Relaxed structures from a DFT study of randomly placed Si vacancies in IrSi (Pnma); 12.0 per 100 lattice sites, or 24% of the Si sites

They can include metastable forms, forms that only their symmetry keeps from distorting, and reference structures, such as a clean host or a free molecule. Many lattices were held, and may come from another functional. Learned potentials proposed many of the starting structures, and made any amorphous part.

A periodic cell (100 Ir and 76 Si atoms), relaxed in PBEsol with the lattice free:
176
Lattice="-5.615 -2.8059 12.6909 -5.6595 11.5029 0.052 -11.2356 -5.7387 -6.3806" pbc="T T T"
Si -15.117 2.184 -6.094
Ir -11.145 -4.92 -5.111
Ir -10.88 -2.135 -5.137
Ir -14.064 3.666 -4.59
Ir -14.041 6.646 -4.575
Ir -13.901 0.746 -4.544
Ir -14.008 -2.09 -4.388
Si -6.73 -3.438 -3.621
Si -12.049 -0.597 -3.614
Si -12.334 4.99 -3.596
Si -12.163 -3.347 -3.545
Si -17.946 5.165 -3.503
Si -10.121 -4.867 -2.971
Si -15.798 0.788 -2.863
Si -10.391 3.326 -2.925
Si -15.828 3.666 -2.88
Si -10.265 6.515 -2.923
Ir -8.739 -0.705 -2.112
Ir -14.042 -0.63 -1.973
Ir -14.072 5.103 -2.02
Ir -14.05 -3.561 -1.945
Ir -8.474 -3.502 -1.894
Ir -8.653 2.043 -1.912
Ir -14.068 2.243 -1.889
Ir -8.573 4.942 -1.917
Ir -8.562 7.876 -1.854
Ir -11.178 -0.648 -1.404
Ir -11.295 5.047 -1.388
Ir -11.343 8.03 -1.397
Ir -11.229 -3.544 -1.313
Ir -5.717 -0.538 -1.285
Ir -16.971 2.258 -1.301
Ir -16.901 5.133 -1.333
Ir -5.878 2.15 -1.158
Ir -5.799 4.899 -1.194
Ir -11.248 2.271 -1.034
Si -1.806 0.868 -0.454
Si -12.957 -2.134 -0.416
Si -7.431 -1.926 -0.434
Si -12.887 0.739 -0.372
Si -13.045 -4.958 -0.34
Si -7.691 0.627 -0.26
Si -18.758 3.819 -0.331
Si -13.05 3.767 -0.289
Si -7.512 6.336 -0.287
Si -13.051 6.472 -0.33
Si -7.484 9.363 -0.294
Si -7.742 3.481 -0.21
Si -15.129 -0.81 0.235
Si -3.896 -0.572 0.247
Si -9.398 -3.531 0.325
Si -15.11 2.302 0.298
Si -3.873 2.309 0.26
Si -3.842 4.959 0.352
Si -9.548 7.896 0.355
Ir -11.121 -5.024 1.243
Ir -11.113 -2.088 1.198
Ir -5.563 -2.023 1.205
Ir -16.79 0.73 1.207
Ir -5.619 0.78 1.233
Ir -11.231 6.526 1.21
Ir -16.876 -2.131 1.331
Ir -11.025 0.796 1.332
Ir -16.844 3.688 1.292
Ir -11.094 3.677 1.324
Ir -5.583 6.463 1.345
Ir -5.639 9.362 1.34
Ir -5.636 3.534 1.364
Ir -13.957 -4.986 1.772
Ir -13.972 -2.133 1.776
Ir -8.27 -2.016 1.788
Ir -13.995 0.753 1.791
Ir -2.739 0.843 1.781
Ir -19.66 3.682 1.92
Ir -13.983 3.705 1.895
Ir -8.461 6.392 1.869
Ir -13.996 6.474 1.893
Ir -8.47 9.449 1.923
Ir -8.294 0.636 1.999
Ir -8.357 3.515 2.042
Si -12.269 -3.563 2.716
Si -12.265 -0.671 2.743
Si -17.941 2.144 2.753
Si -12.287 2.229 2.783
Si -12.255 7.978 2.805
Si -6.726 4.985 2.906
Si -18.088 5.123 2.947
Si -12.158 5.189 2.893
Si -6.835 7.891 2.879
Si -6.526 1.826 3.134
Si -10.093 -2.041 3.384
Si -15.911 0.576 3.427
Si -10.179 -5.019 3.457
Si -15.846 -2.122 3.477
Si -4.735 -1.856 3.459
Si -10.126 0.799 3.517
Si -4.585 3.511 3.544
Si -15.865 3.657 3.485
Si -10.204 3.716 3.523
Si -15.74 -7.794 3.637
Si -15.567 -5.001 3.644
Ir -14.068 -0.716 4.3
Ir -19.738 2.113 4.341
Ir -13.994 -3.45 4.395
Ir -8.439 -3.486 4.436
Ir -2.905 -0.564 4.371
Ir -14.132 2.138 4.485
Ir -14.105 5.071 4.463
Ir -8.513 5.057 4.503
Ir -8.384 -0.634 4.561
Ir -8.473 2.206 4.557
Ir -8.596 8.018 4.58
Ir -14.056 -6.501 4.82
Ir -11.285 -3.503 4.908
Ir -11.304 -0.685 4.946
Ir -16.941 2.115 4.957
Ir -17.036 5.056 5.022
Ir -11.326 7.988 5.03
Ir -11.333 2.184 5.055
Ir -11.325 5.081 5.116
Ir -5.685 5.069 5.056
Ir -16.877 -6.254 5.156
Ir -16.809 -3.543 5.219
Ir -16.856 -0.72 5.218
Ir -5.544 -0.552 5.297
Ir -5.548 2.25 5.285
Si -18.601 -2.17 5.945
Si -18.658 0.773 5.96
Si -13.036 3.601 6.048
Si -13.034 6.547 6.045
Si -7.226 -2.045 6.078
Si -13.162 0.457 6.076
Si -7.442 6.438 6.078
Si -7.267 0.884 6.181
Si -20.616 2.489 6.504
Si -13.189 -3.456 6.586
Si -9.505 -3.435 6.632
Si -9.519 -0.661 6.682
Si -15.176 2.08 6.695
Si -9.468 2.249 6.739
Si -9.463 4.98 6.682
Si -15.198 5.123 6.655
Si -9.533 7.954 6.766
Ir -11.32 -4.884 7.464
Ir -11.335 -2.103 7.469
Ir -16.491 -2 7.593
Ir -16.861 0.675 7.597
Ir -11.287 0.71 7.575
Ir -16.892 3.698 7.594
Ir -11.266 6.486 7.6
Ir -5.496 -2.06 7.802
Ir -11.261 3.594 7.754
Ir -5.404 0.785 7.88
Ir -14.054 0.626 8.246
Ir -14.038 3.644 8.222
Ir -14.15 -4.8 8.302
Ir -8.363 -2.06 8.255
Ir -8.41 0.751 8.305
Ir -8.411 6.425 8.264
Ir -14.103 6.565 8.257
Ir -14.128 -2.158 8.417
Ir -8.424 3.641 8.365
Si -12.159 -0.851 9.3
Si -12.304 1.996 9.292
Si -6.667 2.241 9.347
Si -12.264 5.15 9.295
Si -12.197 7.879 9.304
Si -6.67 -0.592 9.376
Si -10.419 -4.549 9.637
Si -10.243 3.539 9.978
Ir -8.735 -0.635 10.744
Ir -8.515 -3.523 10.752
Ir -8.535 5.044 10.816
Ir -8.57 2.088 10.86
Ir -11.376 5.106 11.476
Ir -11.346 7.963 11.523

A periodic cell (100 Ir and 76 Si atoms), relaxed in PBEsol with the lattice free:
176
Lattice="11.245 2.8585 6.3425 -0.0287 -11.5447 6.4457 5.5979 -5.6506 -12.676" pbc="T T T"
Ir 5.678 -7.622 -11.397
Ir 8.425 -4.869 -10.731
Si 6.427 -5.003 -9.285
Si 6.399 -7.899 -9.197
Ir 8.252 -6.321 -8.255
Ir 8.27 -9.167 -8.138
Ir 5.439 -6.336 -7.56
Ir 11.108 -6.233 -7.589
Ir 5.459 -12.046 -7.475
Ir 5.481 -9.24 -7.516
Ir 5.533 -3.604 -7.521
Ir 11.152 -3.452 -7.357
Si 9.405 -10.696 -6.659
Si 9.32 -4.828 -6.634
Si 7.394 -6.421 -6.051
Si 7.413 -12.333 -6.002
Si 7.332 -9.298 -6.006
Si 12.996 -6.192 -5.977
Si 7.276 -15.077 -5.912
Ir 5.516 -16.585 -5.02
Ir 5.607 -13.616 -4.959
Ir 5.657 -10.799 -4.984
Ir 11.208 -10.713 -4.973
Ir 5.607 -7.891 -4.995
Ir 11.214 -7.782 -4.995
Ir 5.66 -5.012 -5.048
Ir 11.285 -4.902 -4.949
Ir 14.079 -7.774 -4.492
Ir 14.434 -2.206 -4.528
Ir 2.916 -2.144 -4.547
Ir 8.421 -10.757 -4.412
Ir 8.364 -7.829 -4.404
Ir 8.489 -4.921 -4.426
Ir 14.205 -4.877 -4.418
Ir 8.385 -13.657 -4.322
Ir 2.735 -4.964 -4.308
Ir 8.562 -1.995 -4.335
Si 4.504 -9.42 -3.457
Si 4.457 -6.398 -3.509
Si 4.518 -3.566 -3.52
Si 10.087 -12.242 -3.373
Si 10.074 -9.238 -3.431
Si 10.128 -6.354 -3.423
Si 10.228 -3.375 -3.398
Si 15.896 -8.876 -3.312
Si 6.681 -5.038 -2.858
Si 6.712 -2.163 -2.866
Si 6.427 -13.714 -2.762
Si 6.519 -10.975 -2.762
Si 6.633 -7.99 -2.779
Si 12.236 -7.842 -2.823
Si 12.352 -4.952 -2.78
Si 12.369 -2.029 -2.836
Si 12.11 -13.713 -2.733
Si 12.197 -10.74 -2.716
Ir 14.123 -3.481 -2.089
Ir 14.074 -6.4 -2.024
Ir 8.275 -15.035 -1.862
Ir 13.904 -12.198 -1.854
Ir 13.94 -9.237 -1.859
Ir 8.31 -12.252 -1.813
Ir 2.734 -9.455 -1.827
Ir 8.271 -9.417 -1.8
Ir 8.343 -6.51 -1.788
Ir 2.676 -6.386 -1.801
Ir 2.749 -3.58 -1.777
Ir 8.432 -3.576 -1.795
Ir 11.018 -9.272 -1.279
Ir 5.54 -6.455 -1.281
Ir 11.207 -6.418 -1.251
Ir 5.582 -3.597 -1.251
Ir 5.638 -0.697 -1.333
Ir 11.078 -12.24 -1.154
Ir 5.496 -9.456 -1.211
Ir 11.299 -3.505 -1.196
Ir 5.539 -12.338 -1.012
Ir 11.396 -0.696 -1.038
Si 3.641 -13.836 -0.282
Si 15.03 -10.739 -0.307
Si 3.769 -7.911 -0.317
Si 14.857 -4.857 -0.277
Si 3.722 -11.051 -0.244
Si 14.904 -7.704 -0.194
Si 9.529 -5.116 -0.218
Si 3.84 -5.004 -0.179
Si 9.613 -2.099 -0.217
Si 3.765 -2.002 -0.229
Si 9.247 -13.524 -0.087
Si 7.405 -0.685 0.341
Si 13.166 -12.47 0.392
Si 1.747 -9.429 0.402
Si 7.543 -9.444 0.421
Si 12.773 -9.279 0.416
Si 7.471 -6.675 0.384
Si 1.655 -6.384 0.368
Si 7.407 -3.658 0.416
Si 1.709 -3.449 0.407
Ir 5.595 -7.934 1.226
Ir 11.254 -10.917 1.345
Ir 11.427 -5.109 1.288
Ir 5.656 -2.154 1.331
Ir 5.767 -13.77 1.396
Ir 11.352 -13.631 1.414
Ir 5.708 -10.763 1.376
Ir 11.125 -7.764 1.359
Ir 5.677 -5.095 1.403
Ir 11.582 -2.195 1.362
Ir 14.142 -10.755 1.837
Ir 2.891 -10.809 1.939
Ir 2.76 -7.884 1.941
Ir 14.092 -5.039 1.921
Ir 8.489 -2.139 1.937
Ir 8.522 0.765 1.885
Ir 8.518 -10.923 1.968
Ir 14.04 -7.963 1.964
Ir 8.518 -5.117 1.96
Ir 2.803 -5.005 1.956
Ir 2.848 -2.098 2.005
Ir 8.52 -7.919 2.081
Si 4.613 -12.284 2.844
Si 10.202 -9.453 2.833
Si 10.295 -3.631 2.773
Si 4.582 -9.294 2.924
Si 4.51 -3.578 2.938
Si 10.352 -0.839 2.861
Si 4.552 -0.574 2.887
Si 4.584 -6.617 2.964
Si 12.157 -7.842 3.433
Si 12.219 -11.015 3.497
Si 12.236 -5.064 3.507
Si 6.602 0.913 3.545
Si 1.106 -10.817 3.588
Si 6.703 -10.713 3.559
Si 0.946 -7.817 3.634
Si 6.61 -2.1 3.565
Si 12.377 0.718 3.561
Si 6.627 -5.17 3.657
Ir 14.235 -12.227 4.114
Ir 13.982 -9.466 4.301
Ir 2.867 -12.209 4.481
Ir 8.362 -6.584 4.506
Ir 2.694 -6.486 4.496
Ir 8.364 -3.586 4.46
Ir 8.36 -0.631 4.46
Ir 8.444 -12.24 4.644
Ir 8.425 -9.399 4.553
Ir 2.702 -9.311 4.555
Ir 11.131 -3.571 5.037
Ir 11.289 -9.397 5.052
Ir 5.489 -9.333 5.126
Ir 5.45 -6.611 5.147
Ir 5.516 -3.576 5.093
Ir 11.146 -0.646 5.101
Ir 11.24 2.215 5.071
Ir 11.246 -6.513 5.183
Si 9.465 -5.079 6.014
Si 9.454 -2.09 6.02
Si 9.542 -7.944 6.095
Si 9.432 0.964 6.08
Si 9.611 -10.792 6.155
Si 3.784 -10.714 6.179
Si 7.341 -9.36 6.688
Si 7.304 -6.55 6.689
Si 7.334 -3.567 6.693
Ir 11.243 -2.055 7.601
Ir 5.656 -10.753 7.722
Ir 11.433 -10.848 7.84
Ir 5.598 -7.992 7.76
Ir 11.311 -7.935 7.777
Ir 11.222 -4.972 7.777
Ir 8.432 -5.052 8.225
Ir 8.463 -7.963 8.276
Si 10.244 -9.409 9.333
Si 10.157 -6.485 9.281
Ir 8.401 -9.279 10.851
Ir 11.129 -6.541 11.469

A periodic cell (100 Ir and 76 Si atoms), relaxed in PBEsol with the lattice free:
176
Lattice="5.7199 -8.6251 -6.324 -11.1514 -8.5322 0.1393 -5.5652 5.8718 -12.6913" pbc="T T T"
Ir -5.591 -7.709 -17.766
Ir -5.368 -4.974 -17.754
Ir -10.882 -10.664 -17.475
Ir -2.602 -4.944 -17.136
Ir -2.587 -2.119 -17.089
Ir -7.985 -10.415 -17.022
Ir -7.939 -7.798 -16.988
Si -6.55 -3.639 -16.146
Si -12.015 -9.241 -15.975
Si -12.051 -6.171 -16.002
Si -4.582 -7.909 -15.658
Si -4.424 -5.068 -15.551
Si -10.035 -4.793 -15.489
Si -9.87 -10.578 -15.362
Si -4.442 -2.104 -15.45
Si -4.471 0.931 -15.403
Si -9.895 -7.669 -15.306
Ir -8.142 -6.239 -14.732
Ir -2.704 -6.488 -14.616
Ir -2.712 -3.556 -14.486
Ir -8.34 -3.491 -14.452
Ir -2.717 -0.602 -14.518
Ir -8.415 -0.524 -14.452
Ir -8.209 -9.117 -14.418
Ir -13.887 -6.172 -14.36
Ir -8.181 -11.933 -14.338
Ir -5.73 -9.318 -14.109
Ir -5.51 -6.472 -14
Ir 0.099 -6.368 -14.049
Ir -5.608 -3.574 -13.982
Ir -5.649 2.403 -13.983
Ir 0.137 -3.471 -13.936
Ir -5.583 -0.631 -13.945
Ir -11.037 -6.214 -13.81
Ir -11.207 -3.529 -13.767
Ir -11.065 -9.125 -13.723
Si -1.626 -5.099 -12.994
Si -1.641 -2.091 -12.95
Si -7.316 -1.958 -12.912
Si -12.78 -7.552 -12.804
Si -14.833 -2.004 -12.725
Si -3.831 -9.29 -12.484
Si -7.395 -6.333 -12.458
Si -9.232 2.211 -12.467
Si -3.674 -6.552 -12.431
Si -9.118 -9.122 -12.262
Si 1.827 -6.443 -12.31
Si -9.211 -3.723 -12.272
Si -3.811 -3.582 -12.319
Si -9.596 -0.656 -12.264
Si -3.76 -0.571 -12.328
Si -3.806 2.555 -12.317
Si -9.252 -11.978 -12.21
Ir -5.507 -7.855 -11.452
Ir 0.058 -7.835 -11.495
Ir -5.515 0.881 -11.476
Ir -5.485 -5.094 -11.383
Ir 0.169 -4.989 -11.376
Ir -5.466 -2.05 -11.397
Ir -11.111 -4.807 -11.28
Ir -11.321 -2.13 -11.302
Ir 0.132 -2.047 -11.28
Ir -5.568 3.847 -11.346
Ir -5.422 -10.68 -11.242
Ir -10.978 -7.662 -11.176
Ir -2.619 -10.768 -10.885
Ir -8.306 0.783 -10.854
Ir -2.665 -7.942 -10.825
Ir -2.656 -5.032 -10.819
Ir -13.768 -4.562 -10.752
Ir -8.315 -2.051 -10.777
Ir -2.673 -2.07 -10.757
Ir -2.692 0.913 -10.771
Ir -8.183 -7.739 -10.706
Ir -8.225 -13.538 -10.557
Ir -8.278 -5.068 -10.622
Ir -8.278 -10.645 -10.537
Si -6.575 -3.576 -9.89
Si -6.604 2.28 -9.917
Si -6.549 -9.169 -9.762
Si -0.939 -3.624 -9.782
Si -0.914 -0.532 -9.767
Si -6.496 -12.103 -9.65
Si -12.207 -6.102 -9.682
Si -6.451 -15.047 -9.539
Si -4.514 -7.768 -9.27
Si -0.779 -7.835 -9.286
Si -4.62 0.739 -9.314
Si -4.453 3.837 -9.27
Si -4.551 -5.098 -9.162
Si -10.234 -2.077 -9.228
Si -4.578 -2.024 -9.17
Si -4.347 -10.705 -9.125
Si 1.036 -5.244 -9.145
Si -10.127 -4.813 -9.107
Si -4.303 -13.808 -9.026
Si -9.822 -7.485 -9.008
Si -9.988 -10.562 -8.908
Ir -2.683 -12.203 -8.263
Ir -8.384 -3.446 -8.261
Ir -8.445 -0.569 -8.262
Ir -2.69 -9.211 -8.22
Ir -2.747 -6.501 -8.23
Ir -2.785 -3.558 -8.197
Ir -2.769 -0.607 -8.182
Ir -2.821 2.272 -8.176
Ir 2.867 -6.453 -8.08
Ir -8.265 -9.023 -8.015
Ir -8.29 -12.061 -7.926
Ir -5.64 -3.524 -7.676
Ir -5.661 -0.582 -7.654
Ir -5.497 -9.242 -7.574
Ir 0.036 -9.249 -7.565
Ir -5.729 -6.472 -7.644
Ir -8.23 -6.082 -7.575
Ir -5.456 -12.152 -7.484
Ir 0.026 -6.51 -7.492
Ir -11.134 -6.261 -7.462
Ir 0.062 -3.572 -7.549
Ir -11.153 -3.423 -7.47
Ir -11.067 -9.055 -7.428
Ir -5.432 -15.053 -7.346
Si -1.633 -10.738 -6.689
Si -7.355 -1.988 -6.698
Si 3.984 -8.036 -6.567
Si -1.701 -5.119 -6.644
Si -1.657 -2.079 -6.626
Si -1.714 0.834 -6.557
Si -12.887 -4.741 -6.463
Si -7.153 -13.562 -6.422
Si -7.28 -10.408 -6.402
Si 1.909 -9.445 -6.053
Si -8.969 -7.765 -6.075
Si -3.881 -6.631 -6.069
Si -9.259 -3.814 -6.076
Si -3.476 -12.605 -6.045
Si -3.612 -9.297 -6.028
Si -3.871 -3.584 -5.991
Si -3.916 -0.602 -6.024
Si 1.852 -6.536 -5.914
Si 1.894 -3.447 -5.864
Ir -5.55 -2.085 -5.08
Ir -5.359 -10.732 -5.01
Ir -5.551 -5.145 -5.02
Ir 0.129 -5.018 -4.969
Ir 0.108 -7.963 -4.915
Ir -11.074 -7.744 -4.872
Ir 0.14 -2.059 -4.932
Ir -5.324 -13.583 -4.776
Ir -5.51 -8.028 -4.828
Ir -11.106 -4.945 -4.846
Ir -2.613 -10.842 -4.509
Ir -8.356 -5.194 -4.454
Ir -2.714 -5.067 -4.467
Ir -2.734 -2.051 -4.456
Ir 2.95 -5.048 -4.364
Ir -2.803 0.755 -4.407
Ir -2.752 -7.909 -4.326
Ir -8.137 -10.542 -4.203
Ir -8.501 -7.995 -3.779
Si -6.658 -3.587 -3.571
Si -6.704 -6.602 -3.398
Si -1.017 -6.484 -3.413
Si -1.009 -3.508 -3.448
Si -0.886 -0.56 -3.314
Si -4.647 -1.944 -2.853
Si -4.56 -5.024 -2.837
Si -9.947 -10.471 -2.59
Si -4.552 -7.947 -2.644
Ir -2.894 -3.522 -1.979
Ir -2.815 -0.71 -1.893
Ir -8.094 -9.252 -1.523
Ir -8.336 -6.366 -1.509
Ir -5.719 -6.385 -1.254
Ir -5.658 -3.545 -1.31
Ir 0.073 -0.721 -1.082
